Relaxed structures: R3m InSe(0001) on P-3m1 Rb2PtC2(11-20)

7 cells of InSe(0001) on 2 of Rb2PtC2(11-20), with [5-4-10] along [0001]; the film is strained by +0.6% and −2.4% in the plane and +0.8% along its normal. The learned potential PET-MAD placed the film on the substrate, for up to three pairs of terminations. DFT then relaxed up to 6 Å on each side of the interface, with the rest of the substrate held and the rest of the film rigid, and the same atoms of each slab alone.

The interface (36 C, 42 In, 18 Pt, 36 Rb and 42 Se atoms), relaxed in r2SCAN+rVV10:
174
Lattice="-10.3811 0 0 -5.1905 -9.2696 0 0 0 60.48" pbc="T T F"
Rb -13.881 -6.415 6.783
Rb -8.691 -6.415 6.783
Rb -6.809 -2.813 6.787
Rb -1.618 -2.813 6.787
Pt -15.545 -9.248 7.078
C -12.319 -9.217 7.082
Pt -10.355 -9.248 7.078
C -7.129 -9.217 7.082
C -8.391 -0.01 7.08
C -3.2 -0.01 7.08
C -12.321 -4.608 9.344
Pt -10.359 -4.627 9.313
C -8.395 -4.639 9.346
C -7.131 -4.608 9.344
Pt -5.168 -4.627 9.313
C -3.204 -4.639 9.346
Rb -11.826 -7.657 9.603
Rb -6.636 -7.657 9.603
Rb -8.925 -1.589 9.596
Rb -3.735 -1.589 9.596
Rb -8.914 -6.18 12.148
Rb -3.723 -6.18 12.148
Rb -11.848 -3.09 12.148
Rb -6.658 -3.09 12.148
C -8.421 0 12.148
C -7.151 0 12.148
Pt -5.191 0 12.148
C -3.23 0 12.148
C -1.96 0 12.148
Pt 0 0 12.148
Rb -11.848 -7.725 14.824
Rb -6.658 -7.725 14.824
C -12.341 -4.635 14.824
Pt -10.381 -4.635 14.824
C -8.421 -4.635 14.824
C -7.151 -4.635 14.824
Pt -5.191 -4.635 14.824
C -3.23 -4.635 14.824
Rb -8.914 -1.545 14.824
Rb -3.723 -1.545 14.824
Rb -8.914 -6.18 17.5
Rb -3.723 -6.18 17.5
Rb -11.848 -3.09 17.5
Rb -6.658 -3.09 17.5
C -8.421 0 17.5
C -7.151 0 17.5
Pt -5.191 0 17.5
C -3.23 0 17.5
C -1.96 0 17.5
Pt 0 0 17.5
Rb -11.848 -7.725 20.175
Rb -6.658 -7.725 20.175
C -12.341 -4.635 20.175
Pt -10.381 -4.635 20.175
C -8.421 -4.635 20.175
C -7.151 -4.635 20.175
Pt -5.191 -4.635 20.175
C -3.23 -4.635 20.175
Rb -8.914 -1.545 20.175
Rb -3.723 -1.545 20.175
Rb -8.914 -6.18 22.851
Rb -3.723 -6.18 22.851
Rb -11.848 -3.09 22.851
Rb -6.658 -3.09 22.851
C -8.421 0 22.851
C -7.151 0 22.851
Pt -5.191 0 22.851
C -3.23 0 22.851
C -1.96 0 22.851
Pt 0 0 22.851
Rb -3.762 -1.594 25.441
Rb -11.872 -7.722 25.455
Rb -6.696 -7.72 25.498
Rb -8.943 -1.593 25.488
C -12.364 -4.654 25.604
Pt -10.404 -4.666 25.626
C -8.443 -4.671 25.65
Pt -5.214 -4.654 25.622
C -3.253 -4.663 25.607
C -7.173 -4.645 25.643
C -3.289 -0.075 28.012
C -7.214 -0.009 28.02
Pt -5.251 -0.043 28.01
C -2.021 -0.029 28.046
C -8.482 -0.059 28.058
Pt -0.061 -0.046 28.078
Rb -3.589 -6.386 28.234
Rb -1.735 -2.971 28.231
Rb -8.925 -6.398 28.322
Rb -6.782 -2.961 28.306
Se -8.549 -8.686 31.234
Se -7.047 -0.753 31.232
Se -4.864 -7.383 31.29
Se -11.534 -6.041 31.261
Se -7.811 -4.723 31.348
Se -4.107 -3.416 31.26
Se -10.754 -2.071 31.268
In -10.772 -8.261 32.553
In -7.107 -6.969 32.612
In -3.415 -5.609 32.599
In -10.105 -4.251 32.603
In -6.34 -2.883 32.608
In -2.632 -1.595 32.551
In -9.264 -0.303 32.558
In -10.803 -8.246 35.352
In -7.09 -6.92 35.382
In -3.381 -5.595 35.379
In -10.06 -4.278 35.382
In -6.347 -2.954 35.384
In -2.644 -1.626 35.356
In -9.318 -0.302 35.356
Se -8.552 -8.704 36.652
Se -4.844 -7.379 36.652
Se -11.518 -6.055 36.652
Se -7.81 -4.731 36.652
Se -4.103 -3.407 36.652
Se -10.776 -2.083 36.652
Se -7.069 -0.758 36.652
Se -6.319 -9.149 39.782
Se -12.992 -7.824 39.782
Se -9.285 -6.5 39.782
Se -5.577 -5.176 39.782
Se -12.251 -3.852 39.782
Se -8.543 -2.528 39.782
Se -4.836 -1.203 39.782
In -8.569 -8.691 41.071
In -4.861 -7.367 41.071
In -11.534 -6.043 41.071
In -7.827 -4.718 41.071
In -4.12 -3.394 41.071
In -10.793 -2.07 41.071
In -7.085 -0.746 41.071
In -8.575 -8.69 43.86
In -4.868 -7.366 43.86
In -11.541 -6.042 43.86
In -7.834 -4.718 43.86
In -4.126 -3.393 43.86
In -10.8 -2.069 43.86
In -7.092 -0.745 43.86
Se -6.327 -9.145 45.149
Se -13.001 -7.821 45.149
Se -9.293 -6.497 45.149
Se -5.586 -5.172 45.149
Se -12.259 -3.848 45.149
Se -8.552 -2.524 45.149
Se -4.844 -1.2 45.149
Se -10.768 -8.266 48.279
Se -7.06 -6.942 48.279
Se -3.353 -5.617 48.279
Se -10.026 -4.293 48.279
Se -6.319 -2.969 48.279
Se -2.611 -1.645 48.279
Se -9.285 -0.321 48.279
In -6.344 -9.133 49.569
In -13.018 -7.808 49.569
In -9.31 -6.484 49.569
In -5.603 -5.16 49.569
In -12.276 -3.836 49.569
In -8.569 -2.511 49.569
In -4.861 -1.187 49.569
In -6.335 -9.14 52.362
In -13.009 -7.816 52.362
In -9.301 -6.492 52.362
In -5.594 -5.167 52.362
In -12.267 -3.843 52.362
In -8.56 -2.519 52.362
In -4.852 -1.195 52.362
Se -10.762 -8.272 53.653
Se -7.054 -6.948 53.653
Se -3.347 -5.623 53.653
Se -10.02 -4.299 53.653
Se -6.313 -2.975 53.653
Se -2.605 -1.651 53.653
Se -9.279 -0.327 53.653

The strained slab of R3m InSe(0001) alone (42 In and 42 Se atoms), relaxed in r2SCAN+rVV10:
84
Lattice="-10.3811 0 0 -5.1905 -9.2696 0 0 0 35.84" pbc="T T F"
Se -8.548 -8.703 6.737
Se -4.841 -7.376 6.735
Se -11.513 -6.054 6.736
Se -7.807 -4.73 6.736
Se -4.1 -3.405 6.735
Se -10.773 -2.081 6.736
Se -7.066 -0.757 6.736
In -10.796 -8.248 8.028
In -7.087 -6.922 8.027
In -3.379 -5.598 8.027
In -10.054 -4.274 8.028
In -6.346 -2.951 8.027
In -2.639 -1.626 8.027
In -9.313 -0.301 8.027
In -10.801 -8.243 10.817
In -7.094 -6.919 10.816
In -3.385 -5.595 10.816
In -10.059 -4.271 10.816
In -6.352 -2.946 10.817
In -2.644 -1.622 10.817
In -9.318 -0.298 10.816
Se -8.553 -8.699 12.104
Se -4.845 -7.375 12.104
Se -11.519 -6.051 12.104
Se -7.811 -4.726 12.104
Se -4.104 -3.402 12.104
Se -10.777 -2.078 12.104
Se -7.07 -0.754 12.104
Se -6.32 -9.144 15.234
Se -12.993 -7.82 15.234
Se -9.286 -6.496 15.234
Se -5.578 -5.171 15.234
Se -12.252 -3.847 15.234
Se -8.544 -2.523 15.234
Se -4.837 -1.199 15.234
In -8.57 -8.687 16.524
In -4.862 -7.362 16.524
In -11.536 -6.038 16.524
In -7.828 -4.714 16.524
In -4.121 -3.39 16.524
In -10.794 -2.065 16.524
In -7.087 -0.741 16.524
In -8.576 -8.686 19.312
In -4.869 -7.362 19.312
In -11.542 -6.037 19.312
In -7.835 -4.713 19.312
In -4.127 -3.389 19.312
In -10.801 -2.065 19.312
In -7.093 -0.74 19.312
Se -6.328 -9.14 20.602
Se -13.002 -7.816 20.602
Se -9.294 -6.492 20.602
Se -5.587 -5.168 20.602
Se -12.261 -3.844 20.602
Se -8.553 -2.519 20.602
Se -4.845 -1.195 20.602
Se -10.769 -8.261 23.731
Se -7.061 -6.937 23.731
Se -3.354 -5.613 23.731
Se -10.027 -4.289 23.731
Se -6.32 -2.964 23.731
Se -2.612 -1.64 23.731
Se -9.286 -0.316 23.731
In -6.345 -9.128 25.021
In -13.019 -7.804 25.021
In -9.311 -6.479 25.021
In -5.604 -5.155 25.021
In -12.277 -3.831 25.021
In -8.57 -2.507 25.021
In -4.862 -1.183 25.021
In -6.336 -9.135 27.815
In -13.01 -7.811 27.815
In -9.302 -6.487 27.815
In -5.595 -5.163 27.815
In -12.268 -3.838 27.815
In -8.561 -2.514 27.815
In -4.853 -1.19 27.815
Se -10.763 -8.267 29.105
Se -7.055 -6.943 29.105
Se -3.348 -5.619 29.105
Se -10.021 -4.295 29.105
Se -6.314 -2.97 29.105
Se -2.606 -1.646 29.105
Se -9.28 -0.322 29.105
